Relaxed surfaces of Nb4GaC2 (Cmcm)

Miller indices refer to the conventional cell with roughly a = 3.3 Å, b = 10.6 Å, c = 11.2 Å. A slab's termination, or an adsorbate's site, needn't be the most stable one. Unless it was free, the lattice is the bulk crystal's, which may come from another functional.

A (130) slab (16 C, 8 Ga and 32 Nb atoms), relaxed in r2SCAN:
56
Lattice="7.241 0 0 0 11.1959 0 0 0 23.5484" pbc="T T F"
Ga 6.866 8.397 7.175
Nb 4.754 6.795 7.829
Nb 2.219 8.397 7.752
Nb 4.754 9.999 7.829
C 2.628 6.262 7.933
C 2.628 10.532 7.933
C 5.531 0.734 8.275
C 5.531 4.864 8.275
Nb 0.432 5.658 8.33
Nb 0.432 11.136 8.33
Ga 1.293 2.799 8.488
Nb 3.437 1.202 8.695
Nb 3.437 4.396 8.695
Nb 5.964 2.799 8.784
Ga 4.618 8.397 9.852
Nb 7.216 8.397 9.906
Nb 2.518 6.789 10.137
Nb 2.518 10.005 10.137
C 0.382 6.287 10.379
C 0.382 10.507 10.379
Nb 5.439 5.633 10.586
Nb 5.439 11.161 10.586
C 3.272 0.719 10.801
C 3.272 4.879 10.801
Nb 1.153 1.244 11.069
Nb 1.153 4.354 11.069
Nb 3.722 2.799 11.165
Ga 6.281 2.799 11.31
Ga 2.364 8.397 12.238
Nb 4.923 8.397 12.383
Nb 0.251 6.842 12.48
Nb 0.251 9.952 12.48
C 5.373 6.317 12.747
C 5.373 10.477 12.747
Nb 3.206 0.035 12.962
Nb 3.206 5.563 12.962
C 1.022 0.689 13.169
C 1.022 4.909 13.169
Nb 6.127 1.191 13.412
Nb 6.127 4.407 13.412
Nb 1.429 2.799 13.642
Ga 4.027 2.799 13.696
Nb 2.681 8.397 14.764
Nb 5.208 6.8 14.853
Nb 5.208 9.994 14.853
Ga 0.111 8.397 15.061
Nb 0.972 0.06 15.219
Nb 0.972 5.538 15.219
C 3.114 6.332 15.273
C 3.114 10.462 15.273
C 6.017 0.664 15.615
C 6.017 4.934 15.615
Nb 3.891 1.197 15.72
Nb 3.891 4.401 15.72
Nb 6.426 2.799 15.797
Ga 1.779 2.799 16.373

A (130) slab with H added as an adsorbate (16 C, 8 Ga, 1 H and 32 Nb atoms), relaxed in r2SCAN with the first 32 atoms held:
57
Lattice="7.241 0 0 0 11.1959 0 0 0 23.5484" pbc="T T F"
Ga 6.866 8.397 5.925
Nb 2.219 8.397 6.502
Nb 4.754 6.795 6.579
Nb 4.754 9.999 6.579
C 2.628 6.262 6.683
C 2.628 10.532 6.683
C 5.531 0.734 7.025
C 5.531 4.864 7.025
Nb 0.432 5.658 7.08
Nb 0.432 11.136 7.08
Ga 1.293 2.799 7.238
Nb 3.437 1.202 7.445
Nb 3.437 4.396 7.445
Nb 5.964 2.799 7.534
Ga 4.618 8.397 8.602
Nb 7.216 8.397 8.656
Nb 2.518 6.789 8.887
Nb 2.518 10.005 8.887
C 0.382 6.287 9.129
C 0.382 10.507 9.129
Nb 5.439 5.633 9.336
Nb 5.439 11.161 9.336
C 3.272 0.719 9.551
C 3.272 4.879 9.551
Nb 1.153 1.244 9.819
Nb 1.153 4.354 9.819
Nb 3.722 2.799 9.915
Ga 6.281 2.799 10.06
Ga 2.364 8.397 10.988
Nb 4.923 8.397 11.133
Nb 0.251 6.842 11.23
Nb 0.251 9.952 11.23
C 5.374 6.313 11.502
C 5.374 10.481 11.503
Nb 3.206 0.042 11.715
Nb 3.206 5.556 11.715
C 1.017 0.689 11.917
C 1.017 4.909 11.917
Nb 6.12 1.201 12.164
Nb 6.12 4.396 12.164
Nb 1.439 2.799 12.359
Ga 4.017 2.799 12.447
Nb 2.671 8.397 13.517
Nb 5.199 6.796 13.608
Nb 5.199 9.998 13.608
Ga 0.1 8.397 13.806
Nb 0.983 0.106 13.972
Nb 0.983 5.492 13.972
C 3.107 6.33 14.012
C 3.107 10.464 14.012
C 6.024 0.652 14.349
C 6.025 4.946 14.349
Nb 3.887 1.208 14.492
Nb 3.887 4.39 14.492
Nb 6.365 2.799 14.594
Ga 1.708 2.799 15.049
H 4.629 2.799 15.572

A (130) slab with H added as an adsorbate (16 C, 8 Ga, 1 H and 32 Nb atoms), relaxed in r2SCAN with the first 32 atoms held:
57
Lattice="7.241 0 0 0 11.1959 0 0 0 23.5484" pbc="T T F"
Ga 6.866 8.397 5.925
Nb 2.219 8.397 6.502
Nb 4.754 6.795 6.579
Nb 4.754 9.999 6.579
C 2.628 6.262 6.683
C 2.628 10.532 6.683
C 5.531 0.734 7.025
C 5.531 4.864 7.025
Nb 0.432 5.658 7.08
Nb 0.432 11.136 7.08
Ga 1.293 2.799 7.238
Nb 3.437 1.202 7.445
Nb 3.437 4.396 7.445
Nb 5.964 2.799 7.534
Ga 4.618 8.397 8.602
Nb 7.216 8.397 8.656
Nb 2.518 6.789 8.887
Nb 2.518 10.005 8.887
C 0.382 6.287 9.129
C 0.382 10.507 9.129
Nb 5.439 5.633 9.336
Nb 5.439 11.161 9.336
C 3.272 0.719 9.551
C 3.272 4.879 9.551
Nb 1.153 1.244 9.819
Nb 1.153 4.354 9.819
Nb 3.722 2.799 9.915
Ga 6.281 2.799 10.06
Ga 2.364 8.397 10.988
Nb 4.923 8.397 11.133
Nb 0.251 6.842 11.23
Nb 0.251 9.952 11.23
C 5.379 6.322 11.522
C 5.379 10.472 11.522
Nb 3.215 0.039 11.71
Nb 3.215 5.559 11.71
C 1.028 0.689 11.912
C 1.028 4.909 11.912
Nb 6.136 1.2 12.152
Nb 6.136 4.398 12.152
Nb 1.436 2.799 12.395
Ga 4.027 2.799 12.428
Nb 2.709 8.397 13.52
Nb 5.209 6.797 13.638
Nb 5.209 9.996 13.638
Ga 0.137 8.397 13.788
Nb 0.978 0.053 13.951
Nb 0.978 5.544 13.951
C 3.094 6.283 14
C 3.093 10.51 14
C 6.014 0.684 14.343
C 6.014 4.913 14.343
Nb 3.893 1.218 14.457
Nb 3.893 4.379 14.457
H 4.477 8.397 14.472
Nb 6.448 2.799 14.566
Ga 1.782 2.799 15.137

A (130) slab with Cl added as an adsorbate (16 C, 1 Cl, 8 Ga and 32 Nb atoms), relaxed in r2SCAN with the first 32 atoms held:
57
Lattice="7.241 0 0 0 11.1959 0 0 0 23.5484" pbc="T T F"
Ga 6.866 8.397 5.925
Nb 2.219 8.397 6.502
Nb 4.754 6.795 6.579
Nb 4.754 9.999 6.579
C 2.628 6.262 6.683
C 2.628 10.532 6.683
C 5.531 0.734 7.025
C 5.531 4.864 7.025
Nb 0.432 5.658 7.08
Nb 0.432 11.136 7.08
Ga 1.293 2.799 7.238
Nb 3.437 1.202 7.445
Nb 3.437 4.396 7.445
Nb 5.964 2.799 7.534
Ga 4.618 8.397 8.602
Nb 7.216 8.397 8.656
Nb 2.518 6.789 8.887
Nb 2.518 10.005 8.887
C 0.382 6.287 9.129
C 0.382 10.507 9.129
Nb 5.439 5.633 9.336
Nb 5.439 11.161 9.336
C 3.272 0.719 9.551
C 3.272 4.879 9.551
Nb 1.153 1.244 9.819
Nb 1.153 4.354 9.819
Nb 3.722 2.799 9.915
Ga 6.281 2.799 10.06
Ga 2.364 8.397 10.988
Nb 4.923 8.397 11.133
Nb 0.251 6.842 11.23
Nb 0.251 9.952 11.23
C 5.372 6.311 11.5
C 5.372 10.483 11.5
Nb 3.2 0.044 11.71
Nb 3.2 5.555 11.71
C 1.011 0.689 11.912
C 1.011 4.909 11.913
Nb 6.113 1.206 12.16
Nb 6.113 4.392 12.16
Nb 1.434 2.799 12.347
Ga 4.014 2.799 12.487
Nb 2.675 8.397 13.526
Nb 5.197 6.794 13.6
Nb 5.197 10 13.6
Ga 0.101 8.397 13.789
Nb 0.982 0.124 13.968
Nb 0.982 5.475 13.968
C 3.11 6.319 14.01
C 3.11 10.475 14.009
C 6.033 0.638 14.328
C 6.033 4.96 14.328
Nb 3.887 1.191 14.547
Nb 3.887 4.408 14.547
Nb 6.346 2.799 14.598
Ga 1.657 2.799 15.016
Cl 4.66 2.799 16.492

A (130) slab (16 C, 8 Ga and 32 Nb atoms), relaxed in HSE06+D4 with the first 32 atoms held:
56
Lattice="7.241 0 0 0 11.1959 0 0 0 23.5484" pbc="T T F"
Ga 6.866 8.397 5.925
Nb 2.219 8.397 6.502
Nb 4.754 6.795 6.579
Nb 4.754 9.999 6.579
C 2.628 6.262 6.683
C 2.628 10.532 6.683
C 5.531 0.734 7.025
C 5.531 4.864 7.025
Nb 0.432 5.658 7.08
Nb 0.432 11.136 7.08
Ga 1.293 2.799 7.238
Nb 3.437 1.202 7.445
Nb 3.437 4.396 7.445
Nb 5.964 2.799 7.534
Ga 4.618 8.397 8.602
Nb 7.216 8.397 8.656
Nb 2.518 6.789 8.887
Nb 2.518 10.005 8.887
C 0.382 6.287 9.129
C 0.382 10.507 9.129
Nb 5.439 5.633 9.336
Nb 5.439 11.161 9.336
C 3.272 0.719 9.551
C 3.272 4.879 9.551
Nb 1.153 1.244 9.819
Nb 1.153 4.354 9.819
Nb 3.722 2.799 9.915
Ga 6.281 2.799 10.06
Ga 2.364 8.397 10.988
Nb 4.923 8.397 11.133
Nb 0.251 6.842 11.23
Nb 0.251 9.952 11.23
C 5.367 6.326 11.473
C 5.367 10.468 11.473
Nb 3.194 0.032 11.687
Nb 3.194 5.565 11.687
C 1.01 0.69 11.889
C 1.01 4.908 11.889
Nb 6.113 1.171 12.115
Nb 6.113 4.426 12.115
Nb 1.407 2.799 12.339
Ga 4.026 2.799 12.413
Nb 2.661 8.397 13.492
Nb 5.185 6.796 13.562
Nb 5.185 9.998 13.562
Ga 0.086 8.397 13.766
Nb 0.937 0.052 13.924
Nb 0.937 5.546 13.924
C 3.094 6.337 13.977
C 3.094 10.457 13.977
C 5.989 0.671 14.304
C 5.989 4.927 14.304
Nb 3.87 1.187 14.399
Nb 3.87 4.411 14.399
Nb 6.385 2.799 14.451
Ga 1.75 2.799 15.045

A (130) slab with H added as an adsorbate (16 C, 8 Ga, 1 H and 32 Nb atoms), relaxed in HSE06+D4 with the first 32 atoms held:
57
Lattice="7.241 0 0 0 11.1959 0 0 0 23.5484" pbc="T T F"
Ga 6.866 8.397 5.925
Nb 2.219 8.397 6.502
Nb 4.754 6.795 6.579
Nb 4.754 9.999 6.579
C 2.628 6.262 6.683
C 2.628 10.532 6.683
C 5.531 0.734 7.025
C 5.531 4.864 7.025
Nb 0.432 5.658 7.08
Nb 0.432 11.136 7.08
Ga 1.293 2.799 7.238
Nb 3.437 1.202 7.445
Nb 3.437 4.396 7.445
Nb 5.964 2.799 7.534
Ga 4.618 8.397 8.602
Nb 7.216 8.397 8.656
Nb 2.518 6.789 8.887
Nb 2.518 10.005 8.887
C 0.382 6.287 9.129
C 0.382 10.507 9.129
Nb 5.439 5.633 9.336
Nb 5.439 11.161 9.336
C 3.272 0.719 9.551
C 3.272 4.879 9.551
Nb 1.153 1.244 9.819
Nb 1.153 4.354 9.819
Nb 3.722 2.799 9.915
Ga 6.281 2.799 10.06
Ga 2.364 8.397 10.988
Nb 4.923 8.397 11.133
Nb 0.251 6.842 11.23
Nb 0.251 9.952 11.23
C 5.368 6.323 11.478
C 5.368 10.47 11.478
Nb 3.194 0.04 11.687
Nb 3.194 5.558 11.687
C 1.004 0.691 11.887
C 1.004 4.907 11.887
Nb 6.104 1.181 12.122
Nb 6.104 4.417 12.122
Nb 1.416 2.799 12.306
Ga 4.014 2.799 12.409
Nb 2.655 8.397 13.493
Nb 5.178 6.791 13.567
Nb 5.178 10.003 13.567
Ga 0.079 8.397 13.754
Nb 0.955 0.098 13.926
Nb 0.955 5.5 13.926
C 3.09 6.337 13.964
C 3.09 10.457 13.964
C 6.007 0.654 14.294
C 6.007 4.944 14.295
Nb 3.876 1.196 14.42
Nb 3.876 4.402 14.42
Nb 6.329 2.799 14.506
Ga 1.684 2.799 14.966
H 4.591 2.799 15.463

A (130) slab with Cl added as an adsorbate (16 C, 1 Cl, 8 Ga and 32 Nb atoms), relaxed in HSE06+D4 with the first 32 atoms held:
57
Lattice="7.241 0 0 0 11.1959 0 0 0 23.5484" pbc="T T F"
Ga 6.866 8.397 5.925
Nb 2.219 8.397 6.502
Nb 4.754 6.795 6.579
Nb 4.754 9.999 6.579
C 2.628 6.262 6.683
C 2.628 10.532 6.683
C 5.531 0.734 7.025
C 5.531 4.864 7.025
Nb 0.432 5.658 7.08
Nb 0.432 11.136 7.08
Ga 1.293 2.799 7.238
Nb 3.437 1.202 7.445
Nb 3.437 4.396 7.445
Nb 5.964 2.799 7.534
Ga 4.618 8.397 8.602
Nb 7.216 8.397 8.656
Nb 2.518 6.789 8.887
Nb 2.518 10.005 8.887
C 0.382 6.287 9.129
C 0.382 10.507 9.129
Nb 5.439 5.633 9.336
Nb 5.439 11.161 9.336
C 3.272 0.719 9.551
C 3.272 4.879 9.551
Nb 1.153 1.244 9.819
Nb 1.153 4.354 9.819
Nb 3.722 2.799 9.915
Ga 6.281 2.799 10.06
Ga 2.364 8.397 10.988
Nb 4.923 8.397 11.133
Nb 0.251 6.842 11.23
Nb 0.251 9.952 11.23
C 5.366 6.319 11.473
C 5.366 10.474 11.473
Nb 3.187 0.04 11.682
Nb 3.187 5.558 11.682
C 0.996 0.691 11.882
C 0.996 4.906 11.882
Nb 6.096 1.19 12.116
Nb 6.096 4.408 12.116
Nb 1.407 2.799 12.296
Ga 4.007 2.799 12.447
Nb 2.658 8.397 13.501
Nb 5.174 6.789 13.558
Nb 5.174 10.005 13.558
Ga 0.079 8.397 13.739
Nb 0.951 0.12 13.922
Nb 0.951 5.478 13.922
C 3.091 6.325 13.959
C 3.091 10.469 13.959
C 6.012 0.64 14.272
C 6.012 4.958 14.272
Nb 3.873 1.181 14.473
Nb 6.306 2.799 14.504
Nb 3.873 4.417 14.473
Ga 1.624 2.799 14.941
Cl 4.626 2.799 16.378
